Relaxed point defects in CdZnS2 (P-4m2)

Each is one defect in a periodic cell, named by the atoms that it adds and removes. Nearby atoms may have rearranged, and its site needn't be the most stable one. Unless it was free, the lattice is the bulk crystal's, which may come from another functional.

Bi in place of one S atom (BiCd12S23Zn12, charge +1), loosely relaxed in r2SCAN:
48
Lattice="-3.9553 -7.9106 -5.7039 3.9553 -7.9106 5.7039 -7.9106 3.9553 5.7039" pbc="T T T"
Bi -3.923 -6.283 -3.93
Zn -1.963 -9.746 -2.797
Zn -6.256 -5.997 -2.68
S -2.094 -11.836 -1.716
S -5.972 -3.971 -1.54
S -1.941 -3.938 -1.504
S -6.055 -7.939 -1.392
S -1.854 -7.925 -1.361
Cd -3.965 -7.862 0.029
Cd -3.98 -3.959 0.017
Cd -7.923 -3.921 0.085
Cd 0.004 -3.71 0.093
Cd -8.01 -7.918 0.172
S -0.028 -10.209 1.498
S -3.912 -9.897 1.517
S -0.059 -5.836 1.486
S -7.924 -5.886 1.649
S -3.972 -5.905 1.6
S -3.916 -1.972 1.595
S -7.74 -1.936 1.621
S 0.005 -1.402 1.595
Zn 1.888 -5.912 2.748
Zn -1.982 -9.953 2.826
Zn -5.851 -9.878 2.784
Zn -1.986 -5.915 2.835
Zn -5.924 -5.89 2.885
Zn -5.828 -1.961 2.945
Zn -1.99 -1.875 2.899
Zn -9.506 -2.021 3.088
S 1.752 -7.971 3.899
S -5.778 -11.891 4.009
S -1.97 -7.941 4.044
S -5.868 -7.923 4.075
S -1.942 -3.912 4.071
S -5.906 -3.95 4.194
S -5.951 0.045 4.21
Cd -7.964 -8.097 5.401
Cd -0.048 -7.962 5.688
Cd -3.914 -7.925 5.674
Cd -0.01 -3.97 5.691
Cd -3.88 -3.947 5.693
Cd -7.784 -4.069 5.884
S -0.097 -5.972 7.225
S -3.98 -5.949 7.247
S -3.955 -2.033 7.351
Zn -5.971 -6.068 8.447
Zn -2.022 -5.994 8.513
Cd -4.021 -3.826 10.751

Bi in place of one S atom (BiCd12S23Zn12, charge +3), relaxed in r2SCAN:
48
Lattice="-3.9553 -7.9106 -5.7039 3.9553 -7.9106 5.7039 -7.9106 3.9553 5.7039" pbc="T T T"
Bi -3.958 -6.109 -2.714
Zn -6.978 -5.931 -2.554
S -5.915 -7.852 -1.737
S -1.98 -7.868 -1.673
S -5.964 -4.052 -1.687
S -1.978 -11.903 -1.623
S -1.917 -4.023 -1.63
Cd -7.993 -3.994 0.005
Cd -3.957 -4.005 0.022
Cd -3.98 -7.971 0.129
Cd -0.028 -15.396 0.163
S -7.581 -1.959 1.419
S -4.007 -9.991 1.534
S 0.001 -5.933 1.515
S -3.841 -1.982 1.474
S 0.077 -1.834 1.492
S -0.025 -10.07 1.571
S -3.972 -5.958 1.573
S -7.864 -5.947 1.564
Zn -1.884 -2.057 2.7
Zn -5.956 -9.945 2.849
Zn -2.042 -9.903 2.759
Zn 1.955 -9.847 2.849
Zn -9.852 -6.008 2.767
Zn -1.958 -5.942 2.804
Zn -5.697 -1.999 2.832
Zn -5.926 -5.964 2.883
Zn -8.85 -1.969 3.223
S -1.979 -7.951 4.01
S -2.005 -3.947 4.033
S -5.924 -7.968 4.111
S -5.971 -3.961 4.1
S -5.886 0.001 4.089
S -6.016 -11.864 4.185
S 2.041 -7.896 4.155
Cd -7.908 -8.027 5.615
Cd -0.016 -7.962 5.571
Cd -3.916 -7.831 5.616
Cd -3.949 -3.953 5.635
Cd -0.036 -3.96 5.576
Cd -7.806 0.076 5.745
Cd -7.797 -4.054 5.823
Cd -4.033 -0.045 5.782
S -0.382 -5.956 7.105
S -4.088 -5.92 7.22
S -3.945 -2.028 7.255
Zn -5.939 -2.029 8.516
Zn -2.237 -5.892 8.569

Bi in place of one S atom (BiCd12S23Zn12, charge +2, atomic moments summing to 0.7 μB), relaxed in r2SCAN:
48
Lattice="-3.9553 -7.9106 -5.7039 3.9553 -7.9106 5.7039 -7.9106 3.9553 5.7039" pbc="T T T"
Bi -3.904 -6.472 -3.892
Zn -1.941 -9.784 -2.794
Zn -6.436 -5.946 -2.54
S -2.087 -11.86 -1.709
S -5.937 -3.957 -1.547
S -1.947 -3.94 -1.492
S -6.007 -7.913 -1.448
S -1.846 -7.971 -1.335
Cd -3.951 -7.86 0.057
Cd -3.966 -3.974 0.054
Cd -7.909 -3.94 0.085
Cd 0.038 -3.741 0.062
Cd -7.992 -7.926 0.151
S -0.027 -10.183 1.529
S -3.931 -9.897 1.523
S -0.056 -5.822 1.492
S -7.915 -5.904 1.639
S -3.977 -5.916 1.623
S -3.947 -1.969 1.595
S -7.831 -1.948 1.624
S 0.018 -1.411 1.612
Zn -5.865 -9.883 2.793
Zn -2 -9.921 2.814
Zn -1.983 -5.916 2.84
Zn -5.932 -5.911 2.9
Zn -5.871 -1.975 2.927
Zn -2.006 -1.902 2.87
Zn -9.431 -2.036 3.259
S 1.739 -7.984 3.872
S -5.768 -11.901 4.015
S -5.89 -7.947 4.106
S -1.976 -7.936 4.052
S -1.949 -3.907 4.062
S -5.918 -3.953 4.182
S -5.926 0.041 4.179
Cd -7.982 -8.007 5.431
Cd -0.043 -7.984 5.667
Cd -3.913 -7.919 5.672
Cd -3.889 -3.95 5.678
Cd -0.02 -3.939 5.672
Cd -7.755 -4.055 5.908
S -3.955 -5.951 7.243
S -0.05 -5.968 7.193
S -3.944 -2.03 7.329
Zn -5.944 -6.076 8.438
Zn -6.008 -1.963 8.436
Zn -1.999 -5.989 8.494
Cd -4.038 -3.833 10.687

Bi in place of one S atom (BiCd24S47Zn24, charge -1), relaxed in r2SCAN:
96
Lattice="0 7.9106 11.4078 7.9106 -11.8659 0 7.9106 11.8659 0" pbc="T T T"
Cd 7.905 -3.879 -0.001
Cd 11.864 -3.944 -0.001
Cd 3.903 0.011 0.019
Cd 7.905 0.024 0.004
Cd 11.899 0.011 0.019
Cd 3.911 3.948 0.013
Cd 11.9 3.951 0.009
Bi 7.913 -9.892 1.583
S 7.902 -5.821 1.585
S 3.954 -1.975 1.588
S 11.861 -1.976 1.588
S 7.908 -1.93 1.6
S 4.063 1.981 1.593
S 7.909 1.99 1.576
S 11.754 1.983 1.589
S 3.945 5.943 1.572
S 7.905 5.899 1.567
S 11.866 5.942 1.573
S 7.907 9.783 1.596
Zn 5.927 5.929 2.836
Zn 9.882 5.929 2.835
Zn 5.936 -5.911 2.853
Zn 9.873 -5.919 2.85
Zn 5.93 -1.96 2.869
Zn 9.887 -1.962 2.869
Zn 5.985 1.982 2.875
Zn 9.834 1.983 2.875
Zn 5.936 9.886 2.862
Zn 9.881 9.887 2.861
Zn 2.162 1.973 2.96
Zn 13.659 1.975 2.954
S 5.926 -3.931 4.142
S 9.881 -3.935 4.14
S 5.955 3.968 4.13
S 9.86 3.969 4.13
S 5.925 7.891 4.128
S 9.882 7.892 4.127
S 2.052 -0.055 4.204
S 13.774 -0.053 4.201
S 5.949 0.008 4.157
S 9.872 0.008 4.155
S 2.037 4.016 4.184
S 13.775 4.016 4.179
Cd 7.905 -7.933 5.655
Cd 7.905 -3.965 5.721
Cd 7.912 0.004 5.747
Cd 4.005 3.996 5.719
Cd 7.906 3.995 5.724
Cd 11.812 3.999 5.719
Cd 3.953 7.92 5.702
Cd 7.904 7.927 5.7
Cd 11.853 7.917 5.702
Cd 7.912 11.87 5.669
Cd 4.008 -0.034 5.774
Cd 11.82 -0.029 5.768
S 7.9 -5.964 7.265
S 7.9 -1.985 7.303
S 3.936 2.004 7.261
S 7.907 2.012 7.284
S 11.879 2.006 7.26
S 3.987 5.95 7.286
S 7.898 5.965 7.3
S 11.813 5.952 7.289
S 3.943 9.861 7.317
S 7.902 9.898 7.285
S 11.861 9.857 7.321
S 7.906 13.839 7.265
Zn 5.901 2.027 8.524
Zn 9.915 2.025 8.525
Zn 1.99 5.892 8.512
Zn 13.811 5.904 8.512
Zn 5.935 13.838 8.547
Zn 9.88 13.835 8.544
Zn 5.932 -1.986 8.591
Zn 9.869 -1.985 8.588
Zn 5.931 5.982 8.583
Zn 9.861 5.968 8.58
Zn 5.933 9.9 8.564
Zn 9.87 9.893 8.567
S 5.886 0.056 9.756
S 9.926 0.053 9.757
S 1.976 3.939 9.821
S 13.835 3.945 9.821
S 5.928 3.989 9.83
S 9.882 3.983 9.833
S 2.009 7.85 9.767
S 13.798 7.854 9.772
S 5.913 11.875 9.835
S 9.898 11.872 9.833
S 5.917 7.938 9.862
S 9.888 7.929 9.859
Cd 7.906 0.137 11.299
Cd 7.905 19.636 11.311
Cd 3.95 3.966 11.406
Cd 7.906 11.853 11.38
Cd 7.904 15.772 11.39

Bi in place of one S atom (BiCd24S47Zn24, atomic moments summing to 0.7 μB), relaxed in r2SCAN:
96
Lattice="0 7.9106 11.4078 7.9106 -11.8659 0 7.9106 11.8659 0" pbc="T T T"
Cd 7.904 -3.997 0.045
Cd 11.862 -3.956 0.006
Cd 3.945 -3.947 0.011
Cd 3.935 0.01 0.034
Cd 7.887 -0.014 0.029
Cd 11.844 -0.006 0.026
Cd 11.858 3.946 0.011
Cd 3.951 3.954 0.012
Cd 7.902 7.958 0.029
S 7.889 -6.029 1.562
S 3.951 -1.975 1.594
S 7.903 -1.997 1.593
S 11.857 -1.982 1.591
S 4.069 1.986 1.597
S 7.904 1.984 1.574
S 11.741 1.977 1.591
S 3.939 5.931 1.58
S 7.892 5.949 1.562
S 11.846 5.929 1.572
S 7.904 9.972 1.571
Bi 7.916 -9.876 1.721
Zn 9.87 -5.954 2.847
Zn 5.92 5.934 2.848
Zn 9.864 5.929 2.843
Zn 5.901 -5.951 2.856
Zn 5.93 -1.976 2.871
Zn 9.882 -1.976 2.868
Zn 5.995 1.982 2.883
Zn 9.817 1.973 2.878
Zn 5.923 9.906 2.864
Zn 9.884 9.911 2.863
Zn 2.253 1.99 3.038
Zn 13.571 1.974 3.011
S 5.925 -3.968 4.125
S 9.874 -3.964 4.121
S 5.948 -0.001 4.15
S 9.877 -0.003 4.148
S 5.949 3.969 4.133
S 9.854 3.965 4.13
S 5.936 7.912 4.114
S 9.859 7.905 4.114
S 2.041 -0.039 4.221
S 13.778 -0.042 4.216
S 2.038 4.011 4.221
S 13.766 3.997 4.207
Cd 7.903 -3.976 5.7
Cd 7.917 -0.007 5.733
Cd 15.806 3.934 5.696
Cd 7.906 3.985 5.729
Cd 11.784 3.987 5.742
Cd 3.954 7.901 5.676
Cd 7.9 7.913 5.712
Cd 11.84 7.897 5.673
Cd 7.91 11.873 5.713
Cd 4.017 -0.023 5.777
Cd 11.813 -0.019 5.776
Cd 4.024 3.998 5.754
S 7.898 -5.946 7.283
S 7.896 -2 7.288
S 3.935 1.998 7.283
S 7.903 1.99 7.289
S 11.873 1.998 7.287
S 7.89 5.949 7.308
S 3.988 5.963 7.306
S 11.806 5.956 7.297
S 3.953 9.845 7.287
S 11.827 9.842 7.286
S 7.889 9.885 7.286
S 7.907 13.844 7.294
Zn 5.898 -2.004 8.524
Zn 9.89 -1.993 8.531
Zn 5.904 2.019 8.532
Zn 9.897 2.029 8.534
Zn 1.989 5.895 8.526
Zn 13.808 5.894 8.517
Zn 5.935 5.949 8.612
Zn 9.851 5.954 8.59
Zn 5.922 9.881 8.571
Zn 9.851 9.88 8.568
Zn 5.936 13.842 8.571
Zn 9.88 13.843 8.572
S 5.84 0.012 9.741
S 9.964 0.024 9.745
S 1.967 3.956 9.848
S 13.839 3.957 9.841
S 2.042 7.878 9.77
S 13.741 7.872 9.765
S 5.925 11.863 9.835
S 9.882 11.862 9.833
S 5.935 3.955 9.858
S 9.87 3.967 9.855
S 5.92 7.923 9.865
S 9.863 7.919 9.862
Cd 7.9 0.027 11.142
Cd 7.884 -3.99 11.168
Cd 7.908 11.875 11.406

Na in place of one Cd atom (Cd11NaS24Zn12, charge +1), relaxed in r2SCAN:
48
Lattice="-3.9553 -7.9106 -5.7039 3.9553 -7.9106 5.7039 -7.9106 3.9553 5.7039" pbc="T T T"
S -3.995 -8.978 -3.794
S -3.963 -6.845 -3.832
Zn -1.963 -9.669 -2.707
Zn -6.005 -6.07 -2.706
S -2.113 -11.809 -1.718
S -2.092 -4.023 -1.739
S -5.856 -4.008 -1.625
S -6.109 -7.875 -1.274
S -1.825 -7.869 -1.274
Cd -7.86 -3.967 -0.052
Cd -3.952 -11.886 0.037
Cd -3.937 -3.933 0.014
Cd -3.971 -7.859 0.054
S -0.012 -10.061 1.541
S -3.917 -9.881 1.53
S -3.972 -5.875 1.604
S -0.045 -5.769 1.571
S -7.894 -2.02 1.583
S -3.914 -1.958 1.58
S -7.958 -5.828 1.675
Zn -5.872 -9.938 2.8
Zn -1.999 -9.925 2.835
Zn -5.892 -1.996 2.83
Zn -5.926 -5.891 2.87
Zn -2.022 -5.903 2.874
Zn -9.814 -2.174 2.914
Zn -2.088 -1.803 3.039
S 1.758 -7.957 3.88
S -5.745 -11.891 3.99
S -5.876 -7.937 4.072
S -2.011 -7.926 4.079
S -1.921 -3.885 4.093
S -5.886 0.027 4.079
S -5.913 -3.932 4.175
Cd -7.966 -7.577 5.289
Cd -7.972 -0.367 5.296
Cd -0.007 -7.957 5.628
Cd -3.941 -7.953 5.711
Cd -3.885 -3.944 5.684
Cd -7.722 -3.953 5.946
Cd -4.163 0.049 5.933
S -3.891 -5.951 7.231
S 0.105 -6.005 7.216
S -3.952 -2.015 7.319
Zn -5.889 -5.969 8.428
Zn -1.879 -5.908 8.463
Zn -5.949 -1.994 8.497
Na -4 -4.019 10.881

Na in place of one Cd atom (Cd23NaS48Zn24, charge -1), relaxed in r2SCAN:
96
Lattice="0 7.9106 11.4078 7.9106 -11.8659 0 7.9106 11.8659 0" pbc="T T T"
Cd 7.918 -7.965 0.026
Cd 7.917 -3.963 0.005
Cd 3.942 -3.943 0.002
Cd 11.89 -3.946 0.001
Cd 7.917 7.959 0.03
Na 7.913 11.864 0.016
S 7.917 -9.851 1.644
S 7.915 -5.934 1.577
S 3.95 -1.971 1.583
S 7.912 -1.978 1.579
S 11.874 -1.973 1.581
S 3.955 1.969 1.582
S 7.917 1.97 1.568
S 11.875 1.966 1.579
S 3.96 5.928 1.569
S 7.915 5.924 1.57
S 11.868 5.929 1.566
S 7.913 9.848 1.647
Zn 5.935 -5.935 2.848
Zn 5.925 -1.978 2.844
Zn 9.899 -1.98 2.844
Zn 5.936 1.972 2.837
Zn 9.9 1.967 2.838
Zn 5.939 5.928 2.847
Zn 9.891 5.927 2.847
Zn 9.893 -5.935 2.851
Zn 1.959 1.997 2.861
Zn 13.872 1.994 2.853
Zn 5.959 9.865 2.862
Zn 9.866 9.866 2.864
S 5.938 -3.955 4.124
S 9.889 -3.954 4.126
S 1.985 0.001 4.135
S 5.94 0.003 4.12
S 9.892 0 4.121
S 13.848 0.001 4.13
S 5.95 3.945 4.119
S 9.884 3.942 4.117
S 13.832 3.97 4.146
S 2.002 3.972 4.152
S 5.923 7.882 4.151
S 9.905 7.883 4.152
Cd 7.913 -3.959 5.709
Cd 3.955 0.008 5.697
Cd 7.916 -0.004 5.698
Cd 11.88 0.01 5.693
Cd 3.985 3.949 5.708
Cd 11.853 3.947 5.703
Cd 0.004 3.957 5.7
Cd 7.919 3.954 5.704
Cd 3.948 7.899 5.718
Cd 7.914 7.904 5.704
Cd 11.882 7.898 5.719
Cd 7.915 11.862 5.698
S 7.912 -5.94 7.272
S 7.911 -1.972 7.267
S 3.967 1.975 7.29
S 7.914 1.978 7.281
S 11.863 1.975 7.289
S 3.977 5.917 7.278
S 7.913 5.926 7.285
S 11.849 5.914 7.274
S 3.971 9.899 7.259
S 7.911 9.883 7.282
S 11.854 9.896 7.261
S 7.914 13.838 7.281
Zn 5.919 -2.007 8.55
Zn 9.904 -2.007 8.545
Zn 5.943 1.968 8.569
Zn 9.886 1.967 8.568
Zn 5.938 5.937 8.564
Zn 9.889 5.933 8.562
Zn 1.993 5.958 8.553
Zn 13.832 5.956 8.553
Zn 5.929 9.88 8.555
Zn 9.893 9.88 8.554
Zn 5.937 13.847 8.562
Zn 9.892 13.851 8.561
S 5.95 -0.009 9.828
S 9.883 -0.009 9.826
S 1.972 3.958 9.828
S 5.935 3.954 9.841
S 9.896 3.952 9.84
S 13.86 3.956 9.829
S 2.006 7.911 9.77
S 5.931 7.91 9.839
S 9.892 7.908 9.838
S 13.82 7.909 9.77
S 5.932 11.861 9.833
S 9.899 11.862 9.831
Cd 3.899 7.911 11.383
Cd 7.911 7.905 11.401
Cd 11.923 7.906 11.379
Cd 3.944 11.85 11.406
Cd 11.887 11.848 11.406
Cd 7.917 11.865 11.402

Cu in place of one Zn atom (Cd12CuS24Zn11, charge +1, atomic moments summing to 1.6 μB), relaxed in r2SCAN:
48
Lattice="-3.9553 -7.9106 -5.7039 3.9553 -7.9106 5.7039 -7.9106 3.9553 5.7039" pbc="T T T"
Zn -5.906 -5.929 -2.859
Cu -2.008 -5.928 -2.856
S -1.986 -11.85 -1.586
S -5.93 -7.903 -1.586
S -1.97 -7.854 -1.604
S -1.951 -4.005 -1.588
S -5.913 -3.948 -1.58
Cd -3.959 -7.9 0.005
Cd -0.007 -7.909 0.011
Cd -7.908 -3.951 -0.008
Cd -3.942 -3.959 0.014
Cd 0.008 -3.95 0.018
S 0.043 -13.852 1.562
S -3.947 -9.882 1.566
S 0.009 -9.903 1.581
S -7.916 -5.923 1.575
S -3.958 -5.934 1.583
S -0.007 -5.934 1.589
S -7.974 -1.987 1.625
S -3.984 -1.975 1.584
S -0.014 -1.96 1.58
Zn -5.927 -9.887 2.839
Zn -9.893 -5.915 2.833
Zn -1.98 -9.878 2.852
Zn -5.939 -5.929 2.856
Zn -1.988 -5.937 2.865
Zn -5.96 -1.979 2.873
Zn -1.995 -1.976 2.862
S -5.92 -11.865 4.117
S -5.93 -7.913 4.124
S -1.98 -7.918 4.141
S 1.972 -7.919 4.118
S -5.949 -3.96 4.135
S -1.987 -3.953 4.13
S -5.934 0.007 4.133
Cd -7.911 -7.912 5.679
Cd -3.967 -7.919 5.702
Cd 0.006 -7.906 5.708
Cd -3.963 -3.96 5.705
Cd -0.008 -3.953 5.699
Cd -3.956 -0.001 5.708
S -3.943 -5.946 7.287
S 0.026 -5.929 7.281
S -3.953 -1.98 7.279
Zn -5.92 -5.952 8.548
Zn -5.929 -1.973 8.543
Zn -1.959 -5.934 8.556
Cd -3.954 -3.958 11.379

Cu in place of one Zn atom (Cd12CuS24Zn11, charge +3), loosely relaxed in r2SCAN:
48
Lattice="-3.9553 -7.9106 -5.7039 3.9553 -7.9106 5.7039 -7.9106 3.9553 5.7039" pbc="T T T"
S -3.769 -6.476 -3.593
Zn -6.041 -6.058 -2.654
S -2.587 -7.598 -2.309
S -2.037 -11.74 -1.6
S -5.899 -4 -1.592
S -1.977 -3.828 -1.604
S -6.043 -8.058 -1.501
Cd -4.089 -7.891 0.042
Cd -7.862 -3.928 0.002
Cd -3.956 -3.935 -0.005
S -0.137 -2.075 1.498
S 0.016 -9.975 1.633
S -3.932 -9.877 1.556
S -7.91 -5.903 1.59
S -3.918 -5.916 1.551
S -0.009 -5.884 1.635
S -7.797 -1.968 1.604
S -3.947 -1.99 1.574
Zn -9.985 -5.999 2.585
Zn -5.912 -9.912 2.828
Zn -5.884 -5.948 2.82
Cu -9.588 -1.651 2.849
Zn -2.016 -9.918 2.866
Zn -2.001 -5.992 2.892
Zn 1.992 -5.848 2.895
Zn -2.035 -2.08 2.878
Zn -5.858 -1.958 2.879
S -5.877 -11.849 4.135
S -1.959 -7.968 4.147
S -5.827 -7.918 4.096
S -5.975 -3.97 4.117
S -5.925 0.019 4.117
S 1.979 -7.814 4.155
S -1.972 -4.024 4.156
Cd -7.861 -7.496 5.37
Cd -7.911 -0.085 5.625
Cd -7.878 3.834 5.619
Cd -3.904 -7.855 5.75
Cd 0.007 -7.918 5.726
Cd -0.024 -3.97 5.745
Cd -3.942 -3.928 5.681
Cd -4.051 -0.024 5.784
Cd -7.489 -3.941 6.048
S -3.923 -5.885 7.307
S 0.069 -5.947 7.302
S -3.965 -1.997 7.327
Zn -1.92 -5.907 8.561
Zn -5.867 -5.813 8.581

Cu in place of one Zn atom (Cd12CuS24Zn11, atomic moments summing to 0.8 μB), loosely relaxed in r2SCAN:
48
Lattice="-3.9553 -7.9106 -5.7039 3.9553 -7.9106 5.7039 -7.9106 3.9553 5.7039" pbc="T T T"
Zn -5.947 -5.933 -2.849
S -1.977 -7.878 -1.672
S -1.967 -11.86 -1.563
S -5.94 -7.912 -1.574
S -1.982 -3.957 -1.596
S -5.939 -3.95 -1.573
Cd -0.005 -15.813 0.006
Cd 0.009 -11.898 0.024
Cd -3.943 -7.887 -0.029
Cd -7.905 -3.942 0.009
Cd -3.939 -3.948 -0.017
Cd -0.019 -3.944 -0.018
S -0.005 -13.878 1.632
S -3.947 -9.869 1.558
S -0.001 -9.879 1.561
S -7.901 -5.932 1.574
S -3.954 -5.928 1.577
S -0.005 -5.929 1.57
S -7.905 -2.014 1.638
S -3.953 -1.979 1.575
S -0.005 -1.979 1.575
Zn -5.929 -9.89 2.843
Zn -9.885 -5.942 2.821
Cu -9.89 -1.964 2.828
Zn -1.976 -9.89 2.853
Zn 1.971 -9.883 2.866
Zn -5.931 -5.934 2.857
Zn -1.98 -5.939 2.855
Zn -5.918 -1.972 2.86
Zn -1.981 -1.97 2.852
S -5.93 -11.859 4.129
S -5.93 -7.918 4.139
S -1.991 -7.921 4.137
S 1.979 -7.891 4.132
S -5.93 -3.959 4.13
S -1.984 -3.954 4.126
S -5.928 0.011 4.137
Cd -3.961 -7.936 5.735
Cd 0.004 -7.915 5.703
Cd -3.955 -3.962 5.709
Cd -0.006 -3.958 5.703
Cd -7.924 -3.941 5.677
Cd -3.959 0.002 5.707
S -3.963 -5.938 7.29
S -0.009 -5.934 7.28
S -3.955 -1.978 7.281
Zn -5.937 -1.968 8.546
Zn -1.982 -5.927 8.566

Cu in place of one Zn atom (Cd12CuS24Zn11, charge +2, atomic moments summing to 0.8 μB), relaxed in r2SCAN:
48
Lattice="-3.9553 -7.9106 -5.7039 3.9553 -7.9106 5.7039 -7.9106 3.9553 5.7039" pbc="T T T"
S -3.768 -6.487 -3.581
Zn -6.044 -6.059 -2.649
S -2.592 -7.608 -2.273
S -2.033 -11.741 -1.598
S -5.923 -4 -1.59
S -1.994 -3.819 -1.606
S -6.051 -8.053 -1.49
Cd -4.09 -7.877 0.036
Cd -7.878 -3.929 0.014
Cd -3.957 -3.935 -0.021
S -3.935 -9.87 1.547
S -0.123 -2.092 1.467
S 0.012 -9.976 1.633
S -7.911 -5.899 1.61
S -3.917 -5.911 1.557
S -0.007 -5.879 1.629
S -7.795 -1.969 1.596
S -3.941 -2.003 1.579
Zn -9.999 -5.995 2.576
Zn -5.918 -9.907 2.829
Zn -5.883 -5.942 2.828
Cu -9.599 -1.666 2.849
Zn -2.023 -9.921 2.873
Zn -1.993 -5.984 2.898
Zn 1.996 -5.853 2.894
Zn -2.012 -2.062 2.861
Zn -5.865 -1.94 2.866
S -5.884 -11.854 4.13
S -1.954 -7.96 4.132
S -5.82 -7.92 4.103
S -5.964 -3.964 4.118
S -1.965 -4.005 4.146
S -5.915 0.022 4.124
S 1.976 -7.813 4.161
Cd -7.856 -7.5 5.373
Cd -7.927 -0.097 5.591
Cd -7.877 3.836 5.628
Cd 0 -7.932 5.731
Cd -0.023 -3.972 5.746
Cd -3.931 -3.931 5.686
Cd -3.886 -7.875 5.761
Cd -4.053 -0.01 5.801
Cd -7.477 -3.945 6.049
S 0.069 -5.951 7.296
S -3.919 -5.884 7.293
S -3.965 -1.993 7.326
Zn -1.927 -5.918 8.554
Zn -5.851 -5.822 8.588

Cu in place of one Zn atom (Cd24CuS48Zn23, charge -1), relaxed in r2SCAN:
96
Lattice="0 7.9106 11.4078 7.9106 -11.8659 0 7.9106 11.8659 0" pbc="T T T"
Cd 7.911 -11.823 0.032
Cd 7.91 -7.954 0.032
Cd 7.908 -3.961 0.006
Cd 11.867 -3.964 0.01
Cd 3.954 -3.944 0.001
Cd 3.956 0.041 0.031
Cd 3.958 3.911 0.034
Cd 7.913 7.922 0.004
S 7.929 -9.889 1.603
S 7.908 -5.932 1.576
S 3.956 -1.978 1.579
S 7.911 -1.972 1.576
S 11.863 -1.972 1.576
S 3.933 1.975 1.604
S 7.915 1.978 1.573
S 11.857 1.979 1.574
S 3.946 5.931 1.581
S 7.905 5.93 1.57
S 11.861 5.93 1.567
S 7.909 9.888 1.58
Zn 5.933 -5.935 2.844
Cu 1.976 1.972 2.85
Zn 5.898 1.975 2.815
Zn 9.885 1.976 2.845
Zn 13.874 1.979 2.815
Zn 5.921 5.928 2.849
Zn 9.884 5.931 2.844
Zn 9.879 -5.965 2.888
Zn 5.93 -1.972 2.858
Zn 9.887 -1.972 2.858
Zn 5.935 9.894 2.858
Zn 9.888 9.911 2.882
S 5.935 -3.957 4.132
S 9.887 -3.945 4.131
S 1.978 0.014 4.096
S 5.932 0.003 4.129
S 9.889 0.005 4.134
S 13.846 0.004 4.128
S 1.976 3.936 4.099
S 5.928 3.953 4.124
S 9.887 3.953 4.126
S 13.844 3.956 4.122
S 5.93 7.909 4.132
S 9.888 7.895 4.129
Cd 7.915 -3.96 5.712
Cd 3.911 0.002 5.671
Cd 7.901 0.001 5.703
Cd 11.878 0.001 5.703
Cd 0.042 3.958 5.67
Cd 3.91 3.959 5.67
Cd 7.899 3.953 5.695
Cd 11.875 3.953 5.696
Cd 3.95 7.906 5.711
Cd 7.913 7.915 5.707
Cd 11.864 7.914 5.708
Cd 7.957 11.869 5.67
S 7.904 -5.94 7.286
S 7.914 -1.975 7.286
S 3.956 1.98 7.269
S 7.912 1.981 7.285
S 11.862 1.981 7.286
S 3.953 5.926 7.286
S 7.909 5.928 7.283
S 11.863 5.929 7.284
S 3.949 9.891 7.285
S 7.905 9.894 7.279
S 11.87 9.893 7.28
S 7.907 13.846 7.271
Zn 5.923 1.975 8.548
Zn 9.887 9.889 8.542
Zn 9.887 13.841 8.54
Zn 5.932 -1.973 8.558
Zn 9.887 -1.97 8.578
Zn 9.887 1.973 8.568
Zn 1.971 5.939 8.561
Zn 5.926 5.93 8.558
Zn 9.885 5.928 8.559
Zn 13.844 5.929 8.561
Zn 5.932 9.892 8.555
Zn 5.94 13.841 8.552
S 5.94 0.005 9.828
S 9.889 0.007 9.845
S 1.976 3.951 9.828
S 5.934 3.952 9.83
S 9.888 3.957 9.836
S 13.841 3.951 9.833
S 1.977 7.909 9.842
S 5.927 7.908 9.827
S 9.888 7.911 9.83
S 13.849 7.908 9.829
S 5.925 11.87 9.829
S 9.888 11.864 9.827
Cd 7.902 7.917 11.402
Cd 11.874 7.917 11.403
Cd 7.905 11.86 11.4
Cd 11.873 11.86 11.399

N in place of one S atom (Cd12NS23Zn12, charge +1), relaxed in r2SCAN:
48
Lattice="-3.9553 -7.9106 -5.7039 3.9553 -7.9106 5.7039 -7.9106 3.9553 5.7039" pbc="T T T"
Zn -1.934 -9.914 -2.754
Zn -2.301 -5.925 -2.581
Zn -6.461 -5.932 -2.522
S -1.818 -11.892 -1.452
S -5.942 -7.899 -1.532
S -1.994 -7.911 -1.48
S -5.933 -3.948 -1.549
S -1.997 -3.931 -1.487
Cd -8.054 -3.967 -0.142
Cd -3.883 -11.833 -0.034
Cd -7.952 -7.883 0.082
Cd -3.963 -7.898 0.089
Cd -0.013 -7.924 0.102
Cd -3.97 -3.964 0.068
Cd -0.026 -3.935 0.112
Cd -11.624 -3.738 0.161
S -8.911 -1.958 1.116
S -7.951 -5.836 1.545
S 0.037 -9.961 1.615
S -3.945 -9.909 1.583
S -3.92 -5.911 1.626
S -3.899 -1.953 1.598
S 0.069 -1.896 1.628
S 0.048 -5.933 1.659
Zn -5.964 -9.904 2.782
Zn -1.966 -9.881 2.814
Zn -5.96 -5.874 2.765
Zn 1.99 -9.855 2.918
Zn -1.936 -5.925 2.903
Zn -1.903 -1.977 2.859
Zn 2.029 -5.939 2.953
Zn -5.494 -1.971 3.206
S -6.008 -11.944 3.937
S -6.013 -7.865 3.929
S -1.946 -7.941 4.14
S -5.98 -3.96 4.145
S -1.957 -3.935 4.159
S -5.986 0.017 4.154
S 2.139 -7.899 4.255
Cd -4.058 -7.89 5.487
Cd 0.072 -7.931 5.656
Cd -3.949 -4.018 5.722
Cd -7.666 -8.111 5.86
N -6.749 -9.877 6.901
S -4.044 -6.041 7.212
S -0.068 -5.951 7.222
S -3.998 -2.007 7.239
Zn -2.085 -6.004 8.435
